Relaxed surfaces of SrIr2Al9 (I41/amd)

Miller indices refer to the conventional cell with roughly a = 10.7 Å, c = 7.1 Å. A slab's termination, or an adsorbate's site, needn't be the most stable one. Unless it was free, the lattice is the bulk crystal's, which may come from another functional.

A (101) slab (36 Al, 8 Ir and 4 Sr atoms), relaxed in r2SCAN with the first 17 atoms held:
48
Lattice="8.3791 0 0 1.4464 8.2533 0 0 0 26.4453" pbc="T T F"
Ir 3.466 2.912 11.355
Ir 4.19 7.038 11.355
Ir 8.379 7.038 11.355
Al 4.838 0.545 12.086
Al 7.629 1.154 12.168
Al 5.92 3.189 12.168
Al 2.047 1.032 12.461
Al 6.283 5.964 12.461
Al 3.802 4.978 12.897
Al 2.093 7.012 12.897
Sr 9.027 4.064 13.549
Al 3.755 2.468 13.903
Al 7.992 7.4 13.903
Ir 6.209 1.697 14.28
Al 0.284 0.926 14.656
Al 5.874 4.247 14.656
Sr 4.838 7.583 15.011
Sr 3.643 6.579 7.674
Al 1.137 1.603 7.954
Al 6.688 4.97 7.954
Ir 9.036 4.071 8.626
Al 3.062 3.375 8.769
Al 8.765 6.56 8.769
Sr 6.303 1.775 8.985
Al 3.128 0.847 9.785
Al 6.287 7.062 9.785
Al 4.86 4.787 10.217
Al 2.088 8.087 10.217
Al 1.003 2.552 10.52
Al 7.599 4.675 10.52
Al 2.064 5.252 10.602
Al 3.349 4.579 15.576
Al 1.622 6.635 15.576
Al 2.043 2.274 16.112
Al 7.505 5.747 16.112
Al 7.613 2.876 16.361
Al 6.606 0.264 16.477
Al 4.867 2.334 16.477
Ir 1.199 4.526 16.924
Ir 0.742 0.317 17.135
Ir 5.353 4.803 17.135
Al 3.368 6.348 17.664
Al 3.062 0.859 18.218
Al 3.317 3.638 18.231
Al 9.068 6.766 18.231
Al 6.288 6.995 18.218
Al 0.794 2.457 18.617
Al 7.47 4.485 18.617

A (101) slab (36 Al, 8 Ir and 4 Sr atoms), relaxed in r2SCAN with the first 16 atoms held:
48
Lattice="8.3791 0 0 1.4464 8.2533 0 0 0 26.7427" pbc="T T F"
Al 7.731 2.975 11.732
Al 2.143 3.584 11.813
Al 8.813 5.619 11.813
Al 7.729 0.141 12.107
Al 4.939 3.462 12.107
Al 3.54 1.189 12.542
Al 6.695 7.408 12.542
Sr 3.541 6.494 13.194
Al 1.059 1.576 13.549
Al 6.648 4.898 13.549
Ir 0.723 4.127 13.925
Al 3.177 3.356 14.302
Al 8.766 6.677 14.302
Sr 6.284 1.76 14.656
Al 3.13 0.845 15.308
Al 6.286 7.064 15.308
Al 3.964 3.991 7.737
Al 9.528 7.342 7.737
Ir 3.462 6.427 8.296
Al 1.807 0.683 8.403
Al 5.898 5.789 8.403
Sr 0.782 4.176 8.651
Al 7.718 1.23 9.451
Al 6.01 3.263 9.451
Al 3.565 2.207 9.835
Al 7.702 7.258 9.835
Al 3.881 4.987 10.231
Al 2.116 7.089 10.231
Al 4.915 7.647 10.239
Ir 1.482 1.187 11.053
Ir 5.642 1.22 11.079
Ir 6.338 5.381 11.053
Al 4.919 4.736 15.76
Al 2.048 8.154 15.76
Al 2.122 5.301 16.048
Al 1.082 2.672 16.063
Al 7.732 4.731 16.063
Ir 4.13 6.988 16.674
Ir 3.597 2.787 16.883
Ir 8.279 7.188 16.883
Al 4.825 0.534 17.388
Al 2.127 0.981 17.925
Al 7.713 1.145 17.876
Al 5.926 3.273 17.876
Al 6.246 6.052 17.925
Al 3.742 4.95 18.293
Al 2.055 6.958 18.293
Sr 9.013 4.051 18.996

A (001) slab (54 Al, 12 Ir and 6 Sr atoms), relaxed in r2SCAN with the first 26 atoms held:
72
Lattice="10.7786 0 0 0 10.7786 0 0 0 25.844" pbc="T T F"
Sr 0 2.695 11.181
Al 5.389 8.084 11.181
Al 1.328 5.915 11.618
Al 9.45 5.915 11.618
Al 1.328 10.253 11.618
Al 9.45 10.253 11.618
Ir 2.695 8.084 12.052
Ir 8.084 8.084 12.052
Al 4.061 5.915 12.486
Al 6.718 5.915 12.486
Al 4.061 10.253 12.486
Al 6.718 10.253 12.486
Sr 5.389 2.695 12.922
Al 0 8.084 12.922
Al 2.169 1.366 13.358
Al 8.61 1.366 13.358
Al 2.169 4.023 13.358
Al 8.61 4.023 13.358
Ir 0 0 13.792
Ir 0 5.389 13.792
Al 2.169 6.756 14.226
Al 8.61 6.756 14.226
Al 2.169 9.412 14.226
Al 8.61 9.412 14.226
Al 0 2.695 14.663
Sr 5.389 8.084 14.663
Al 0 2.695 8.04
Al 4.081 0.908 8.142
Al 6.697 0.908 8.142
Al 4.081 4.481 8.142
Al 6.697 4.481 8.142
Ir 2.382 2.695 8.724
Ir 8.396 2.695 8.724
Al 1.384 0.356 8.818
Al 9.394 0.356 8.818
Al 1.384 5.033 8.818
Al 9.394 5.033 8.818
Sr 0 8.084 9.334
Al 5.389 2.695 9.755
Al 3.294 6.73 9.82
Al 7.484 6.73 9.82
Al 3.294 9.438 9.82
Al 7.484 9.438 9.82
Ir 5.389 0.117 10.406
Ir 5.389 5.273 10.406
Al 3.132 1.35 10.726
Al 7.647 1.35 10.726
Al 3.132 4.039 10.726
Al 7.647 4.039 10.726
Al 4.025 0.505 15.088
Al 6.753 0.505 15.088
Al 4.025 4.884 15.088
Al 6.753 4.884 15.088
Ir 2.727 2.695 15.428
Ir 8.052 2.695 15.428
Al 1.331 0.517 15.996
Al 9.448 0.517 15.996
Al 1.331 4.872 15.996
Al 9.448 4.872 15.996
Al 5.389 2.695 16.385
Sr 0 8.084 16.545
Al 3.266 6.715 16.978
Al 7.513 6.715 16.978
Al 3.266 9.453 16.978
Al 7.513 9.453 16.978
Ir 5.389 0.117 17.068
Ir 5.389 5.272 17.068
Al 3.315 1.365 17.734
Al 7.464 1.365 17.734
Al 3.315 4.024 17.734
Al 7.464 4.024 17.734
Sr 0 2.695 18.137

A (110) slab (72 Al, 16 Ir and 8 Sr atoms), relaxed in r2SCAN:
96
Lattice="6.9627 0 0 0 15.2433 0 0 0 30.6433" pbc="T T F"
Sr 6.092 9.527 7.758
Al 2.611 9.527 7.976
Al 3.809 7.107 8.215
Al 1.413 11.947 8.215
Al 4.612 4.541 8.447
Al 0.61 14.513 8.447
Al 1.981 5.217 8.962
Al 6.495 6.392 8.973
Al 5.69 12.662 8.973
Al 3.241 13.838 8.962
Ir 6.777 3.997 9.743
Ir 1.692 7.649 9.704
Ir 3.53 11.405 9.704
Ir 5.408 15.058 9.743
Al 0.398 1.464 9.865
Al 4.824 2.347 9.865
Al 3.924 8.892 10.248
Al 1.298 10.162 10.248
Al 3.076 0.536 10.746
Al 2.146 3.274 10.746
Al 6.52 8.196 10.985
Al 5.664 10.858 10.985
Al 0.834 5.723 11.491
Al 4.388 13.331 11.491
Sr 4.28 5.737 11.582
Sr 0.942 13.317 11.582
Al 5.704 0.575 12.066
Al 6.481 3.236 12.066
Al 2.143 8.188 12.142
Al 3.079 10.866 12.142
Al 1.351 1.334 12.731
Al 3.871 2.477 12.731
Al 4.783 8.935 12.909
Al 0.439 10.119 12.909
Ir 1.72 3.816 13.353
Ir 3.502 15.238 13.353
Ir 6.955 7.652 13.511
Ir 5.23 11.402 13.511
Al 6.528 5.146 13.984
Al 2.146 6.316 14.001
Al 3.076 12.738 14.001
Al 5.657 13.908 13.984
Al 3.906 4.385 14.665
Al 1.316 14.67 14.665
Al 4.777 7.052 14.768
Al 0.445 12.002 14.768
Al 2.611 1.905 15.238
Sr 6.092 1.905 15.233
Sr 2.611 9.527 15.41
Al 6.092 9.527 15.405
Al 1.296 4.38 15.875
Al 3.926 14.674 15.875
Al 0.425 7.048 15.978
Al 4.797 12.006 15.978
Al 5.627 5.116 16.643
Al 6.558 13.938 16.643
Al 3.046 6.286 16.66
Al 2.176 12.768 16.66
Ir 1.748 0.031 17.132
Ir 3.474 3.78 17.132
Ir 5.201 7.617 17.29
Ir 0.021 11.437 17.29
Al 3.92 1.313 17.735
Al 1.302 2.498 17.735
Al 0.39 8.956 17.912
Al 4.832 10.098 17.912
Al 6.56 0.566 18.501
Al 5.624 3.244 18.501
Al 3 8.196 18.577
Al 2.222 10.858 18.577
Sr 0.799 5.695 19.061
Sr 4.423 13.359 19.061
Al 4.315 5.709 19.152
Al 0.907 13.345 19.152
Al 2.183 0.574 19.658
Al 3.039 3.237 19.658
Al 5.627 8.158 19.897
Al 6.557 10.896 19.897
Al 4.779 1.271 20.395
Al 0.443 2.54 20.395
Al 1.343 9.085 20.779
Al 3.879 9.969 20.779
Ir 0.049 0.027 20.939
Ir 5.173 3.784 20.939
Ir 3.296 7.436 20.9
Ir 1.926 11.618 20.9
Al 3.013 5.041 21.67
Al 5.462 6.216 21.681
Al 6.722 12.838 21.681
Al 2.209 14.014 21.67
Al 1.13 6.892 22.196
Al 4.092 12.163 22.196
Al 0.328 4.326 22.428
Al 4.894 14.728 22.428
Al 6.092 1.905 22.667
Sr 2.611 1.905 22.886

A (112) slab (72 Al, 16 Ir and 8 Sr atoms), relaxed in r2SCAN:
96
Lattice="8.3791 0 0 0 15.2433 0 0 0 29.354" pbc="T T F"
Al 3.947 3.005 7.73
Al 6.109 1.394 7.845
Ir 6.204 3.82 8.571
Al 7.887 14.888 8.623
Al 3.616 0.484 8.671
Al 6.792 6.308 8.85
Al 0.278 4.265 8.899
Al 2.033 2.377 9.7
Sr 3.544 5.71 9.687
Sr 7.762 9.503 9.807
Al 6.277 12.865 9.818
Al 0.663 12.686 9.893
Al 7.632 2.012 10.069
Ir 1.602 15.054 10.083
Ir 5.75 0.142 10.199
Al 4.861 2.546 10.19
Al 3.605 13.464 10.198
Al 2.451 10.786 10.676
Al 0.39 6.282 10.807
Al 6.63 4.489 10.881
Al 4.585 9.059 10.864
Al 7.818 14.622 11.415
Al 3.593 0.617 11.488
Ir 4.795 11.553 11.465
Ir 0.693 3.745 11.564
Al 6.281 7.104 11.594
Al 2.097 8.163 11.573
Al 1.108 1.278 12.142
Al 7.303 11.941 12.125
Al 3.131 3.25 12.153
Al 5.317 13.98 12.244
Al 4.878 5.133 12.909
Al 0.651 10.093 12.882
Al 2.095 5.712 13.035
Ir 0 7.599 13.093
Ir 4.184 7.641 13.096
Al 6.262 9.517 13.056
Sr 2.082 13.292 13.101
Sr 6.317 1.931 13.16
Al 7.687 5.127 13.235
Al 3.449 10.134 13.166
Al 5.191 11.998 13.996
Al 3.129 1.304 14.098
Al 1.042 3.218 14.057
Al 7.332 13.886 14.098
Al 6.278 7.042 14.471
Al 2.08 8.178 14.477
Ir 3.509 3.781 14.67
Ir 7.613 11.403 14.684
Al 0.663 0.557 14.877
Al 4.844 14.664 14.883
Al 3.79 6.264 15.256
Al 7.993 8.926 15.256
Al 1.701 10.84 15.297
Al 5.931 4.377 15.358
Al 3.435 12.748 16.119
Al 7.673 2.512 16.188
Sr 4.805 9.553 16.194
Ir 6.938 0.019 16.258
Al 4.86 1.895 16.298
Sr 0.661 5.67 16.253
Al 0.648 13.334 16.319
Ir 2.743 15.22 16.261
Al 6.244 12.755 16.445
Al 2.093 2.472 16.472
Al 5.805 6.359 17.11
Al 3.82 4.319 17.229
Al 1.635 8.9 17.212
Al 7.991 10.871 17.201
Al 0.647 0.541 17.781
Ir 2.05 11.367 17.79
Al 4.841 14.726 17.76
Ir 6.327 3.932 17.889
Al 3.305 7 17.939
Al 7.529 8.239 17.866
Al 6.537 1.437 18.49
Al 4.492 12.111 18.472
Al 2.353 13.903 18.547
Al 0.293 3.164 18.678
Al 7.517 5.842 19.156
Ir 5.373 7.764 19.155
Al 6.261 10.167 19.164
Ir 1.142 7.432 19.271
Al 3.49 9.634 19.285
Sr 3.36 1.882 19.547
Al 2.08 5.064 19.461
Al 4.846 5.243 19.536
Al 0.711 9.999 19.654
Sr 7.578 13.331 19.667
Al 2.465 11.887 20.455
Al 4.33 13.93 20.504
Al 3.235 7.266 20.731
Al 7.506 8.106 20.683
Ir 4.918 11.441 20.783
Al 5.013 9.016 21.509
Al 7.175 10.627 21.623

A (211) slab (54 Al, 12 Ir and 6 Sr atoms), relaxed in r2SCAN with the first 28 atoms held:
72
Lattice="8.3791 0 0 4.0398 12.1794 0 0 0 27.7087" pbc="T T F"
Al 7.008 2.342 11.732
Al 11.458 9.296 11.663
Al 2.819 0.387 11.879
Al 2.454 4.916 12.082
Sr 8.304 9.667 12.723
Al 11.049 11.856 12.764
Al 5.15 10.782 12.856
Ir 0.723 1.15 13.218
Ir 4.913 1.15 13.218
Ir 2.743 7.239 13.218
Al 5.197 8.097 13.178
Al 8.668 6.382 13.258
Al 8.715 3.697 13.581
Al 2.817 2.623 13.673
Sr 5.561 4.812 13.714
Al 11.411 9.562 14.354
Al 7.006 1.913 14.558
Al 6.858 12.137 14.705
Al 2.407 5.183 14.773
Al 6.906 7.53 15.132
Al 9.649 11.641 15.069
Ir 5.486 9.709 15.2
Al 9.702 7.778 15.331
Al 4.066 11.889 15.268
Al 4.525 2.056 15.626
Al 4.115 7.282 15.695
Al 8.306 5.327 15.842
Al 7.94 9.856 16.045
Al 5.932 4.424 7.745
Al 9.713 7.762 8.097
Sr 2.795 4.742 8.617
Al 5.503 7.087 8.679
Al 7.956 5.959 8.865
Al 3.252 1.404 9.162
Al 7.951 3.29 9.172
Ir 5.589 2.472 9.437
Ir 3.357 8.284 9.42
Ir 7.7 8.44 9.547
Sr 4.08 12.058 9.471
Al 9.762 9.908 9.596
Al 7.298 10.947 9.596
Al 5.919 4.712 10.412
Al 5.511 9.176 10.508
Al 5.307 0.29 10.673
Al 9.728 7.205 10.8
Al 1.387 2.595 11.114
Al 4.174 6.69 11.11
Ir 8.383 4.793 11.305
Al 6.914 6.951 11.34
Al 4.146 2.822 11.36
Sr 1.439 2.402 16.658
Al 6.569 3.529 16.716
Al 4.108 4.613 16.753
Ir 4.176 0.033 17.075
Al 6.658 0.87 17.104
Ir 6.211 6.057 17.051
Ir 10.337 5.993 17.205
Al 5.815 11.236 17.328
Al 5.808 8.556 17.656
Al 8.34 7.522 17.756
Sr 11.022 9.685 17.779
Al 4.55 2.273 18.411
Al 8.309 4.808 18.443
Al 4.086 6.765 18.492
Al 7.898 10.134 18.827
Ir 7.151 2.552 18.925
Al 8.384 0.306 19.144
Al 2.857 4.462 19.159
Al 5.632 4.598 19.172
Al 2.808 0.418 19.447
Al 5.628 0.07 19.486
Al 1.055 2.659 19.941

A (312) slab (90 Al, 20 Ir and 10 Sr atoms), relaxed in r2SCAN with the first 53 atoms held:
120
Lattice="8.3791 0 0 2.5934 19.8191 0 0 0 29.5479" pbc="T T F"
Al 2.454 5.837 12.106
Al 9.34 13.446 12.361
Ir 0.723 1.919 12.466
Ir 4.913 1.919 12.466
Al 3.079 10.211 12.571
Al 9.965 17.82 12.826
Al 2.817 3.272 13.205
Al 5.46 15.673 13.181
Al 8.715 4.342 13.331
Al 6.859 13.373 13.436
Al 8.256 15.877 13.426
Al 8.668 7.038 13.551
Al 2.818 0.454 13.684
Sr 5.561 5.408 13.684
Ir 2.743 7.886 13.684
Sr 8.304 10.363 13.684
Al 2.668 15.318 13.684
Ir 4.04 17.795 13.684
Al 5.197 8.734 13.816
Al 7.006 2.399 13.931
Al 8.203 19.714 13.941
Al 5.15 11.429 14.036
Al 0.027 0.098 14.186
Al 2.67 12.5 14.162
Al 6.494 17.77 14.541
Al 2.407 5.56 14.796
Ir 4.763 13.852 14.901
Ir 8.953 13.852 14.901
Al 4.525 2.326 15.007
Al 3.032 9.935 15.261
Al 6.906 7.788 15.617
Al 6.856 15.205 15.641
Al 4.376 16.276 15.766
Al 8.306 5.487 15.872
Al 1.323 7.991 15.862
Al 4.329 18.971 15.987
Ir 4.19 0 16.119
Sr 1.372 2.477 16.119
Al 4.115 7.432 16.119
Ir 5.486 9.91 16.119
Al 6.858 12.387 16.119
Sr 9.601 17.342 16.119
Al 6.644 0.848 16.251
Al 9.649 11.828 16.377
Al 2.667 14.332 16.366
Al 6.597 3.543 16.472
Al 4.116 4.614 16.597
Al 4.066 12.032 16.621
Al 7.94 9.884 16.977
Al 6.447 17.494 17.232
Ir 2.02 5.967 17.337
Ir 6.209 5.967 17.337
Al 8.565 14.259 17.442
Al 5.957 6.202 7.759
Al 3.212 2.95 8.62
Sr 2.802 6.331 8.66
Sr 8.53 1.311 8.814
Al 1.338 9.402 8.765
Al 7.945 4.774 8.938
Ir 5.567 3.97 8.996
Al 7.965 7.48 9.164
Al 5.513 8.64 9.211
Al 5.286 1.637 9.859
Al 10.077 18.029 10.087
Ir 3.361 9.67 10.171
Ir 7.698 9.785 10.316
Al 5.918 5.965 10.422
Al 1.378 3.758 10.715
Al 9.758 11.206 10.664
Al 7.307 12.222 10.891
Al 2.812 1.449 10.968
Al 4.134 3.957 10.983
Sr 4.083 13.313 11.016
Al 7.309 14.865 11.011
Sr 6.882 18.206 11.111
Al 6.968 3.419 11.217
Ir 8.381 5.876 11.323
Al 1.349 8.327 11.305
Al 3.678 16.628 11.346
Al 5.516 10.311 11.425
Ir 9.664 15.822 11.438
Al 4.176 7.765 11.505
Al 3.701 19.312 11.577
Al 6.991 0.564 11.693
Al 6.917 7.977 11.788
Al 4.58 2.023 17.785
Al 2.624 19.804 18.049
Al 8.351 7.269 18.204
Al 3.948 17.458 18.197
Al 5.821 8.31 18.318
Al 2.849 0.059 18.394
Al 8.325 4.465 18.359
Ir 7.098 2.136 18.476
Al 5.818 10.985 18.52
Ir 8.221 11.986 18.454
Sr 5.477 14.399 18.526
Al 8.183 19.301 18.48
Sr 2.649 9.39 18.638
Al 2.315 12.806 18.657
Al 4.086 6.382 18.784
Al 2.22 15.494 18.779
Al 2.828 3.985 18.971
Al 8.113 16.506 19.044
Al 5.612 4.133 19.056
Ir 10.19 17.891 19.495
Al 1.048 1.974 19.622
Ir 5.962 17.734 19.749
Al 7.908 9.62 19.764
Al 8.591 13.929 20.223
Al 7.181 0.543 20.512
Al 3.928 19.151 20.479
Al 4.052 11.867 20.551
Al 3.944 16.416 20.697
Al 9.674 11.564 20.841
Ir 2.816 14.11 20.756
Al 6.858 11.915 20.861
Al 8.085 18.427 21.098
Al 6.91 15.959 21.408
Al 9.665 16.103 21.367
Al 5.093 14.037 21.791
